Relaxed structures: amorphous Hf70La23Si7 oxynitride with 43% N

A learned potential made each cell by melting and quenching, and DFT then relaxed it at 0 K.

A cell of the glass, with its volume free (Hf28La9N27O35Si3), relaxed in r2SCAN+rVV10:
102
Lattice="11.1992 0 0 0 11.1992 0 0 0 11.1992" pbc="T T T"
Hf 8.224 8.758 0.037
N 3.748 7.232 0.069
La 1.101 2.971 0.182
La 9.501 5.52 0.321
O 0.778 6.223 0.342
Hf 0.447 8.38 0.447
N 6.201 5.84 0.576
N 10.179 9.889 0.574
Hf 4.981 1.749 0.711
O 7.686 10.575 1.148
N 4.433 10.963 1.207
Si 8.152 0.988 1.329
N 1.953 9.903 1.514
N 8.493 7.483 1.585
N 6.771 1.901 1.698
Hf 4.382 6.156 1.694
Hf 5.965 9.823 1.832
O 11.056 4.208 1.873
Hf 11.068 0.056 1.959
O 1.167 1.633 2.183
O 3.903 2.277 2.303
Hf 2.854 0.504 2.409
O 8.311 4.671 2.472
N 2.888 5.019 2.471
Hf 1.021 5.726 2.495
N 0.425 7.701 2.469
O 5.316 7.851 2.499
N 9.278 0.921 2.639
Hf 7.146 6.282 2.555
N 5.598 4.896 3.148
Hf 6.969 3.266 3.231
La 9.5 8.49 3.51
Hf 1.63 8.957 3.454
N 6.261 10.271 3.818
N 0.258 10.423 3.772
Hf 3.953 3.863 3.974
La 10.699 3.272 4.141
O 7.222 7.478 4.221
O 3.345 0.206 4.291
O 3.386 8.351 4.377
O 0.626 5.386 4.494
Hf 5.433 8.476 4.597
Hf 8.761 0.589 4.713
N 5.584 2.538 4.705
N 8.369 2.772 4.768
O 9.365 6.576 4.881
O 2.178 2.898 4.974
Hf 5.343 0.427 5.143
O 0.652 8.277 5.236
O 9.154 9.918 5.367
N 10.568 1.09 5.593
O 3.665 4.911 5.707
Hf 2.475 1.131 6.03
O 5.462 6.972 5.968
O 7.152 0.645 6.149
Hf 7.631 6.628 6.127
Hf 10.955 6.579 6.139
O 5.002 9.725 6.205
Hf 11.03 10.129 6.156
Hf 7.098 2.795 6.29
Hf 1.891 4.217 6.697
La 2.955 8.354 6.697
O 1.835 10.472 6.674
N 10.831 4.032 6.777
N 6.909 4.775 6.813
N 4.269 1.114 6.889
O 1.508 6.283 7.16
Hf 4.876 5.557 7.345
O 7.475 8.319 7.281
Hf 10.696 1.877 7.409
O 10.767 8.479 7.392
N 9.291 6.32 7.48
N 1.603 2.134 7.664
Hf 9.387 4.436 8.139
N 8.542 2.427 8.211
N 10.766 11.181 8.234
N 3.168 4.519 8.295
La 6.092 10.239 8.278
N 4.319 7.273 8.421
Hf 9.124 8.075 8.478
La 4.123 2.507 8.8
La 1.839 0.027 9.131
O 5.747 5.136 9.25
O 8.4 9.896 9.414
O 3.981 10.263 9.389
La 2.205 6.343 9.538
O 6.28 1.564 9.743
Si 7.802 2.244 9.773
O 10.508 4.272 9.793
O 7.714 7.231 9.89
Hf 5.605 7.18 10.102
O 1.76 8.856 10.132
Hf 9.886 11.169 10.1
O 10.104 7.74 10.33
O 7.619 3.818 10.425
O 3.055 1.706 10.725
Si 6.161 4.551 10.706
O 0.352 0.883 10.907
N 8.734 1.443 10.955
N 5.961 8.993 11.021
O 4.914 3.599 11.09
Hf 3.608 9.331 11.14

A cell of the glass, with its volume free (Hf27La9N25O34Si2), relaxed in r2SCAN+rVV10:
97
Lattice="11.1138 0 0 0 11.1138 0 0 0 11.1138" pbc="T T T"
O 6.371 8.982 0.198
O 3.626 9.224 0.332
La 8.563 2.792 0.385
Hf 8.427 6.216 0.386
N 1.405 0.801 0.485
N 6.794 1.39 0.477
O 1.695 7.576 1.105
O 10.328 9.649 1.134
O 10.238 6.51 1.184
O 8.347 4.643 1.727
La 5.248 5.675 1.704
Hf 5.263 1.603 1.758
Si 6.609 8.834 1.843
O 9.617 1.268 1.874
N 7.375 7.301 1.89
Hf 0.295 0.117 2.036
O 1.475 3.596 1.997
O 7.751 10.002 2.134
Hf 11.043 8.04 2.26
Hf 3.119 8.569 2.32
O 3.83 0.328 2.362
N 4.836 3.436 2.448
La 10.698 4.612 2.682
N 5.279 9.05 2.831
N 1.273 9.542 2.85
O 3.714 6.792 3.018
Hf 8.261 0.495 3.144
N 6.304 1.196 3.613
O 0.602 6.483 3.587
N 0.986 0.971 3.774
La 2.678 2.593 3.767
Hf 8.022 6.865 3.877
O 6.368 5.474 3.995
N 9.687 8.158 3.955
Hf 4.875 10.692 4.097
Hf 6.038 3.469 4.169
O 9.988 3.104 4.413
O 3.281 9.164 4.381
N 9.533 0.025 4.622
O 9.415 5.636 4.692
Hf 1.668 10.346 4.732
O 3.334 0.529 5.121
La 4.605 7.38 5.157
Hf 10.889 1.592 5.36
O 4.639 3.51 5.537
Hf 0.048 6.854 5.474
N 7.36 7.93 5.486
Hf 9.212 9.282 5.566
O 7.375 3.202 5.655
O 1.612 2.885 5.845
O 2.033 6.623 5.918
O 0.341 8.941 5.913
O 5.324 9.836 5.889
Hf 9.186 4.153 6.078
O 0.97 0.174 6.51
O 8.08 10.748 6.817
N 9.936 2.49 7.103
La 2.326 4.788 7.116
N 10.827 5.245 7.089
O 5.471 6.255 7.176
O 9.547 7.729 7.165
Hf 5.998 3.462 7.253
Hf 7.321 7.131 7.33
La 2.989 1.301 7.412
O 5.662 1.43 7.417
N 7.831 5.083 7.525
Hf 6.209 10.528 7.487
Hf 0.607 9.687 7.947
Hf 8.852 1.071 8.146
O 6.522 8.686 8.437
N 4.352 3.813 8.482
Hf 10.849 3.689 8.721
Hf 10.404 6.583 8.812
N 10.197 10.696 8.779
N 1.415 2.516 8.96
N 7.312 2.899 9.004
N 3.734 7.445 9.064
O 0.691 8.014 9.102
N 1.957 10.749 9.052
O 7.37 0.149 9.242
Si 7.796 4.578 9.158
N 4.702 10.78 9.218
Hf 4.838 5.641 9.298
N 1.007 5.345 9.558
Hf 0.493 0.909 9.801
Hf 5.886 1.493 9.774
O 9.901 2.04 9.769
Hf 4.98 8.85 9.829
N 9.364 4.804 9.878
O 8.94 7.549 9.945
N 6.719 5.506 10.207
Hf 2.167 6.917 10.339
La 8.637 9.738 10.664
Hf 3.128 11.043 10.797
O 4.154 1.713 10.973
La 2.475 3.553 11.012
N 3.677 5.561 11.006

A cell of the glass, with its volume free (Hf28La9N27O35Si3), relaxed in r2SCAN+rVV10:
102
Lattice="11.3215 0 0 0 11.3215 0 0 0 11.3215" pbc="T T T"
N 2.086 3.082 0.192
Hf 3.733 4.561 0.18
N 0.778 5.734 0.17
Hf 3.26 10.61 0.163
O 7.64 2.329 0.36
N 10.609 3.468 0.484
La 6.7 6.29 0.609
N 4.611 9.02 0.681
N 10.265 0.162 0.77
Si 0.818 4.096 0.836
N 3.347 6.465 0.851
O 6.21 0.569 1.619
O 9.179 8.846 1.617
N 3.201 0.434 1.819
Hf 1.515 6.329 2.129
Hf 2.502 2.276 2.204
O 4.057 3.622 2.222
Hf 4.046 7.928 2.272
O 7.64 5.026 2.356
La 6.387 2.826 2.469
N 1.136 4.279 2.526
La 6.767 9.835 2.501
O 5.954 7.265 2.611
Hf 10.377 0.468 2.764
O 2.125 8.36 2.804
La 9.818 4.605 2.93
O 0.926 1.269 3.007
O 11.128 6.802 3.169
O 9.89 2.371 3.324
Hf 10.125 8.53 3.376
O 3.049 6.165 3.603
O 8.571 10.99 3.589
La 2.368 10.617 3.724
O 4.781 9.339 3.811
N 11.257 10.173 3.837
O 8.346 7.961 4.043
Hf 6.836 6.163 4.065
Hf 3.786 4.491 4.444
O 7.475 1.808 4.55
O 2.918 2.614 4.518
N 5.769 4.489 4.451
O 8.576 5.449 4.875
La 0.325 2.516 5.002
Si 8.081 0.348 5.079
La 1.703 7.108 5.486
N 1.472 0.512 5.772
Hf 5.521 9.092 5.769
N 6.747 10.786 5.755
N 6.481 7.31 5.851
N 10.659 8.271 5.891
N 9.604 0.319 6.019
Hf 8.823 7.276 5.996
Hf 11.217 10.425 5.952
La 7.325 3.547 6.168
O 0.608 4.867 6.252
N 3.301 5.289 6.312
N 3.498 8.497 6.251
Hf 3.135 1.664 6.469
O 5.144 2.016 6.46
N 9.918 3.117 6.604
Si 10.629 4.5 7.266
O 3.821 0.015 7.373
O 7.625 1.541 7.444
N 9.645 5.86 7.405
Hf 5.909 0.494 7.489
La 4.992 6.378 7.681
O 8.575 8.126 7.814
N 0.977 9.662 7.831
Hf 9.519 1.623 7.878
Hf 2.08 4.788 7.908
Hf 3.096 9.518 7.866
N 2.465 2.746 8.014
O 5.539 9.617 7.98
N 6.78 4.897 8.219
Hf 10.739 7.974 8.224
O 1.269 6.857 8.445
N 0.226 4.107 8.752
Hf 8.145 6.408 8.85
O 3.809 8.069 9.234
O 11.032 1.114 9.329
O 6.04 1.801 9.41
N 9.066 3.072 9.418
Hf 1.382 2.291 9.641
O 3.21 5.307 9.57
O 6.539 7.35 9.749
N 10.258 9.371 9.69
Hf 0.617 10.444 9.686
Hf 7.007 3.588 9.808
O 9.978 6.809 9.806
O 8.392 0.302 10.097
O 2.178 0.502 10.127
Hf 5.517 9.04 10.06
Hf 10.3 4.837 10.225
O 4.837 10.996 10.21
Hf 2.192 7.177 10.359
O 8.247 5.231 10.591
N 1.823 9.162 10.82
Hf 6.564 0.607 10.966
Hf 9.497 1.873 11.039
O 7.089 9.809 11.234
Hf 9.182 9.966 11.214
N 5.671 4.326 11.288

A cell of the glass, with its volume free (Hf26La9N25O34Si3), relaxed in r2SCAN+rVV10:
97
Lattice="11.0219 0 0 0 11.0219 0 0 0 11.0219" pbc="T T T"
Hf 6.521 1.003 0.086
N 2.969 6.503 0.312
N 7.665 10.235 0.254
Hf 3.267 10.903 0.444
Hf 9.665 9.908 0.563
Hf 4.059 2.927 0.798
O 5.261 4.712 0.81
O 9.701 3.517 1.099
Hf 1.809 8.166 1.058
O 2.275 1.76 1.211
N 4.865 0.951 1.402
N 7.267 2.158 1.578
La 7.495 4.649 1.556
N 4.069 8.422 1.748
La 0.941 4.473 1.891
N 1.976 10.087 1.903
N 10.264 0.227 1.987
Hf 4.334 6.312 1.975
O 9.22 8.775 2.14
La 6.643 8.945 2.173
O 6.331 6.655 2.447
O 1.062 6.872 2.371
Hf 9.091 1.916 2.508
O 3.577 3.986 2.488
Hf 1.156 0.811 2.64
Hf 6.13 1.15 3.191
N 0.141 2.654 3.377
Hf 3.514 9.79 3.421
N 8.066 0.494 3.73
N 8.564 3.569 3.826
O 3.425 6.135 3.808
Hf 9.541 10.05 3.768
N 5.423 10.372 3.928
N 2.601 0.626 4.275
Si 10.176 3.789 4.334
N 10.751 5.393 4.293
Hf 1.255 7.002 4.324
O 7.867 8.851 4.256
Hf 4.35 4.309 4.424
O 6.208 4.997 4.627
La 8.04 6.611 4.647
O 0.179 0.112 4.681
N 5.458 2.437 4.652
O 10.746 8.393 4.736
N 2.571 8.619 4.773
Hf 1.029 2.035 5.341
N 2.757 3.273 5.468
Hf 7.354 3.466 5.575
Hf 3.983 1.407 5.705
La 6.945 10.214 5.914
N 10.495 3.187 5.97
Hf 1.849 10.213 5.977
O 1.654 5.954 6.06
O 8.551 5.015 6.267
O 9.305 9.882 6.271
O 4.106 5.181 6.426
O 6.624 7.548 6.42
Si 10.343 8.616 6.359
La 4.299 7.611 6.509
N 7.741 1.676 6.576
Si 2.576 4.626 6.55
N 3.841 10.421 6.576
Hf 10.716 5.1 6.688
O 9.792 7.128 6.704
N 1.477 1.085 7.124
N 0.683 9.015 7.269
O 4.58 1.811 7.639
O 6.511 4.07 7.634
La 9.811 1.019 7.767
N 1.647 4.284 7.896
Hf 6.693 2.113 8.226
La 8.054 6.376 8.265
O 5.007 8.834 8.423
O 9.993 5.078 8.538
Hf 4.422 10.87 8.496
N 6.495 0.076 8.693
Hf 1.932 2.342 8.775
O 3.55 6.588 8.755
O 8.598 8.544 8.973
Hf 0.647 9.227 9.309
O 8.405 2.226 9.406
O 0.095 2.42 9.375
La 5.32 4.873 9.452
Hf 6.906 9.264 9.603
O 3.079 0.896 9.729
Hf 2.05 5.378 9.739
O 10.56 10.721 9.798
Hf 9.693 3.781 10.1
O 5.598 2.58 10.188
N 3.051 3.735 10.195
Hf 4.149 8.001 10.189
N 2.456 9.252 10.192
O 7.938 4.896 10.31
O 6.125 7.389 10.295
O 4.961 10.066 10.578
O 0.374 4.999 10.754
O 0.013 8.322 10.991

A cell of the glass, with its volume free (Hf28La9N27O35Si3), relaxed in r2SCAN+rVV10:
102
Lattice="11.0859 0 0 0 11.0859 0 0 0 11.0859" pbc="T T T"
N 9.961 8.395 0.013
Hf 10.596 10.283 0.087
O 3.92 8.925 0.186
Hf 4.072 3.449 0.271
Hf 8.692 4.935 0.308
O 2.408 1.165 0.551
Hf 0.805 2.759 0.636
O 7.132 8.374 0.588
La 7.236 1.739 0.681
La 5.249 6.787 0.729
N 8.735 10.872 0.714
Hf 4.158 0.066 0.758
O 10.256 3.819 1.007
N 1.172 6.913 1.009
Si 7.537 9.811 1.23
O 6.11 10.664 1.312
Hf 2.349 8.593 1.466
O 4.789 1.84 1.655
O 2.328 3.56 1.674
O 4.941 4.598 1.712
O 7.699 3.807 1.834
O 8.835 6.342 1.903
Hf 10.611 7.691 1.854
N 0.474 9.566 1.947
O 11.072 1.746 2.23
O 3.291 10.395 2.421
Hf 9.452 3.036 2.875
N 3.341 7.507 2.858
O 7.834 9.487 2.863
O 8.06 1.522 2.974
O 6.118 6.753 2.956
La 2.379 1.492 3.193
La 2.128 5.296 3.283
Hf 7.904 7.514 3.288
Hf 6.134 3.935 3.372
O 10.924 4.409 3.502
La 9.859 10.917 3.71
La 5.817 11.064 3.922
N 10.205 7.552 3.977
O 0.9 0.307 4.528
N 7.98 4.176 4.518
Hf 4.692 7.12 4.454
Hf 9.771 5.558 4.613
La 2.268 9.335 4.649
O 9.796 2.142 4.733
O 5.707 2.404 4.685
N 5.143 4.995 4.8
N 2.511 3.303 4.882
N 5.173 9.045 4.977
O 3.472 0.306 5.179
N 8.066 6.9 5.199
O 2.805 6.691 5.332
N 7.57 0.179 5.409
Hf 7.839 2.151 5.617
Hf 4.14 3.519 6.025
La 0.573 2.302 6.054
Hf 6.947 5.433 6.074
Hf 9.725 7.947 6.212
O 10.007 9.938 6.165
N 10.855 5.721 6.276
O 1.002 8.481 6.337
O 5.577 6.999 6.594
Si 3.185 0.37 6.792
Hf 1.565 6.6 6.942
Hf 5.819 9.033 6.956
O 9.156 1.583 7.157
O 7.914 8.63 7.16
O 3.898 10.007 7.307
Hf 8.369 10.705 7.28
N 3.803 1.823 7.432
O 6.746 2.423 7.421
N 1.598 0.33 7.51
O 3.014 4.815 7.518
O 5.521 4.643 7.558
N 8.213 5.082 7.648
Hf 0.295 9.752 8.007
O 3 7.552 8.106
O 10.966 3.184 8.214
N 10.472 7.762 8.179
N 6.537 10.636 8.202
Hf 10.188 5.082 8.256
Hf 4.571 6.283 8.314
Hf 5.439 1.224 8.558
Hf 6.956 3.945 8.938
N 1.148 5.674 8.914
N 9.804 10.702 8.943
O 5.342 8.051 9.01
Hf 9.784 1.796 9.057
Si 2.49 4.697 9.189
Hf 3.473 9.211 9.288
Hf 2.235 1.217 9.422
La 8.224 7.831 9.518
N 3.949 0.121 9.764
N 1.396 9.333 9.802
N 8.517 3.051 10.033
N 2.287 3.204 9.977
N 5.578 2.643 10.094
N 3.883 5.334 10.085
N 9.779 5.95 10.087
Hf 0.389 7.254 10.063
O 0.253 1.292 10.347
O 6.942 5.549 10.358

A cell of the glass, with its volume free (Hf27La9N25O34Si2), relaxed in r2SCAN+rVV10:
97
Lattice="11.1377 0 0 0 11.1377 0 0 0 11.1377" pbc="T T T"
N 5.364 1.218 0.025
O 6.345 6.039 0.246
N 8.156 3.766 0.384
O 1.817 5.556 0.429
N 2.396 2.285 0.464
N 4.11 7.744 0.629
O 8.301 10.708 0.765
La 4.077 5.302 0.931
O 1.901 10.652 0.905
O 10.491 1.671 0.971
N 10.179 5.435 1.063
O 8.623 7.728 1.199
O 5.573 3.464 1.603
O 6.203 9.059 1.612
La 0.698 3.678 1.821
O 10.387 9.663 1.779
Hf 10.63 7.189 2.051
Hf 9.485 0.454 2.264
La 4.21 1.406 2.27
N 1.397 8.08 2.548
Hf 4.481 8.285 2.65
Hf 1.381 10.081 2.697
La 7.625 3.888 2.755
Hf 7.826 8.572 2.858
O 3.714 6.361 3.05
N 3.608 10.111 3.149
O 2.153 1.81 3.371
O 11.039 0.227 3.502
O 9.035 2.048 3.462
N 0.423 5.594 3.473
O 8.221 10.393 3.671
N 9.346 7.484 3.829
O 6.205 7.949 3.827
O 6.13 1.644 4.029
Hf 1.987 6.859 4.025
O 6.02 4.628 4.315
Hf 10.143 5.883 4.878
O 1.373 10.089 4.888
Hf 1.128 1.201 4.978
Hf 6.922 0.107 5.163
N 8.677 4.367 5.16
Hf 3.375 9.965 5.157
N 3.492 7.961 5.275
La 10.152 9.494 5.266
O 0.375 3.045 5.39
Hf 9.51 2.513 5.533
Hf 6.412 3.186 5.598
La 5.808 6.582 5.78
N 0.755 7.291 5.85
N 5.07 10.906 6.082
N 7.71 1.584 6.234
N 10.541 0.604 6.363
N 2.567 0.724 6.366
O 4.59 2.639 6.376
O 8.118 10.026 6.446
Si 4.153 1.098 6.772
O 10.43 5.56 6.939
O 8.077 6.844 6.853
Hf 2.638 7.327 7.134
N 3.897 5.805 7.236
N 6.482 4.4 7.27
Si 11.111 7.01 7.379
O 6.023 8.419 7.369
Hf 8.486 4.905 7.491
O 10.164 8.344 7.62
N 9.51 3.04 7.683
La 0.801 3.546 7.731
Hf 8.927 0.837 7.93
Hf 4.558 4.129 7.949
Hf 7.965 8.575 7.979
La 0.91 10.607 7.965
Hf 4.815 9.823 8.111
O 4.619 0.837 8.337
N 2.968 9.009 8.254
O 2.889 3.032 8.461
N 1.08 6.608 8.602
O 10.686 1.307 9.236
N 8.616 10.286 9.176
N 9.279 5.212 9.423
O 2.26 0.491 9.491
N 7.715 1.82 9.552
N 5.77 9.657 9.836
Hf 9.432 3.055 9.935
O 8.027 7.781 9.933
Hf 3.616 1.884 10.025
O 4.804 3.858 9.97
O 0.288 3.675 10.149
O 0.15 10.099 10.226
Hf 7.011 0.062 10.41
Hf 0.23 5.717 10.368
La 2.122 8.578 10.707
Hf 9.561 9.263 10.849
Hf 0.879 0.919 10.911
Hf 6.377 2.998 10.877
Hf 8.399 5.849 11.117
O 10.969 7.682 11.058
Hf 6 8.067 11.063
